Relaxed structures from a DFT study of these cases:
- cleavage on the (110) plane of MgF2 (P42/mnm); rutile-type structure
- the (110) surface of MgF2 (P42/mnm); rutile-type structure, cut between atomic planes 0.69 Å apart, with F outermost on both sides

They can include metastable forms, forms that only their symmetry keeps from distorting, and reference structures, such as a clean host or a free molecule. Many lattices were held, and may come from another functional. Learned potentials proposed many of the starting structures, and made any amorphous part.

A slab (20 F and 10 Mg atoms), relaxed in r2SCAN with the first 10 atoms held:
30
Lattice="3.0353 0 0 0 6.5196 0 0 0 28.8" pbc="T T F"
Mg 1.518 0 12.77
F 1.518 1.975 12.77
Mg 0 3.26 12.77
F 1.518 4.545 12.77
F 0 0 14.054
F 0 3.26 14.745
Mg 0 0 16.029
F 1.518 1.285 16.029
Mg 1.518 3.26 16.029
F 1.518 5.235 16.029
F 1.518 4.213 5.757
Mg 0 4.582 6.687
F 0 6.183 7.592
F 0 3.392 8.22
F 1.518 1.278 9.455
Mg 1.518 3.232 9.541
Mg 0 6.497 9.481
F 1.518 5.195 9.643
F 0 3.191 10.807
F 0 0.029 11.492
F 0 3.293 17.339
F 0 6.463 17.999
F 1.518 2.002 19.252
Mg 0 3.289 19.316
Mg 1.518 6.512 19.278
F 1.518 4.555 19.416
F 0 0.3 20.53
F 0 2.807 21.262
Mg 1.518 1.67 21.789
F 1.518 0.616 23.162

A slab (20 F and 10 Mg atoms), relaxed in r2SCAN with the first 10 atoms held:
30
Lattice="3.0353 0 0 0 6.5196 0 0 0 28.8" pbc="T T F"
Mg 1.518 0 12.77
F 1.518 1.975 12.77
Mg 0 3.26 12.77
F 1.518 4.545 12.77
F 0 0 14.054
F 0 3.26 14.745
Mg 0 0 16.029
F 1.518 1.285 16.029
Mg 1.518 3.26 16.029
F 1.518 5.235 16.029
F 1.518 2.293 5.76
Mg 0 1.92 6.69
F 0 0.315 7.591
F 0 3.114 8.221
Mg 0 0.011 9.481
Mg 1.518 3.278 9.542
F 1.518 5.231 9.46
F 1.518 1.314 9.64
F 0 3.319 10.807
F 0 6.488 11.491
F 0 3.233 17.341
F 0 0.076 18
F 1.518 4.546 19.249
Mg 1.518 0.037 19.279
Mg 0 3.259 19.318
F 1.518 1.992 19.422
F 0 6.244 20.536
F 0 3.743 21.26
Mg 1.518 4.879 21.789
F 1.518 5.902 23.185

A slab (20 F and 10 Mg atoms), relaxed in r2SCAN with the first 6 atoms held:
30
Lattice="3.0353 0 0 0 6.5196 0 0 0 30.1" pbc="T T F"
Mg 1.518 0 14.054
F 1.518 1.975 14.054
Mg 0 3.26 14.054
F 1.518 4.545 14.054
F 0 0 15.339
F 0 3.26 16.029
F 0 0 6.441
Mg 1.518 0 7.578
F 0 0 8.838
F 0 3.26 9.479
Mg 1.518 3.26 10.705
Mg 0 0 10.849
F 1.518 1.264 10.772
F 1.518 5.255 10.772
F 0 3.26 12.067
F 0 0 12.788
Mg 0 0 17.319
F 1.518 1.288 17.32
Mg 1.518 3.26 17.295
F 1.518 5.231 17.32
F 0 3.26 18.599
F 0 0 19.293
Mg 0 3.26 20.544
Mg 1.518 0 20.631
F 1.518 2.014 20.656
F 1.518 4.505 20.656
F 0 0 21.806
Mg 0 0 23.809
F 1.518 1.221 23.904
F 1.518 5.299 23.904

A slab (20 F and 10 Mg atoms), relaxed in r2SCAN with the first 10 atoms held:
30
Lattice="3.0353 0 0 0 6.5196 0 0 0 28.8" pbc="T T F"
Mg 1.518 0 12.77
F 1.518 1.975 12.77
Mg 0 3.26 12.77
F 1.518 4.545 12.77
F 0 0 14.054
F 0 3.26 14.745
Mg 0 0 16.029
F 1.518 1.285 16.029
Mg 1.518 3.26 16.029
F 1.518 5.235 16.029
F 1.504 4.258 5.758
Mg 3.022 4.605 6.71
F 0.003 6.22 7.585
F 3.032 3.397 8.215
F 1.517 1.288 9.451
Mg 1.515 3.239 9.549
Mg 0 6.511 9.484
F 1.517 5.203 9.612
F 3.034 3.203 10.802
F 0 0.027 11.481
F 0 3.286 17.318
F 3.035 6.46 17.997
F 1.518 1.94 19.186
Mg 1.517 6.496 19.25
Mg 0 3.248 19.316
F 1.518 4.545 19.348
F 3.034 0.133 20.584
F 0.002 2.957 21.215
Mg 3.03 1.341 22.089
F 1.512 0.993 23.04

A slab (20 F and 10 Mg atoms), relaxed in r2SCAN with the first 8 atoms held:
30
Lattice="3.0353 0 0 0 6.5196 0 0 0 28.1" pbc="T T F"
F 3.035 3.261 12.08
F 3.035 0.002 12.77
Mg 1.517 0.002 14.055
F 1.517 1.977 14.055
Mg 3.035 3.261 14.055
F 1.517 4.546 14.055
F 3.035 0.002 15.34
F 3.035 3.261 16.03
F 3.035 0.042 6.232
Mg 1.517 0.039 7.362
F 1.517 2.071 7.42
F 1.517 4.526 7.425
Mg 3.035 3.297 7.626
F 3.035 0.033 8.781
F 3.035 3.277 9.537
Mg 3.035 0.012 10.752
F 1.517 1.303 10.793
Mg 1.517 3.271 10.83
F 1.517 5.241 10.788
F 1.517 1.282 17.321
Mg 1.517 3.252 17.279
F 1.517 5.22 17.316
Mg 3.035 6.51 17.357
F 3.035 3.246 18.572
F 3.035 6.49 19.328
Mg 3.035 3.226 20.484
F 1.517 1.997 20.685
F 1.517 4.452 20.69
Mg 1.517 6.484 20.748
F 3.035 6.481 21.878
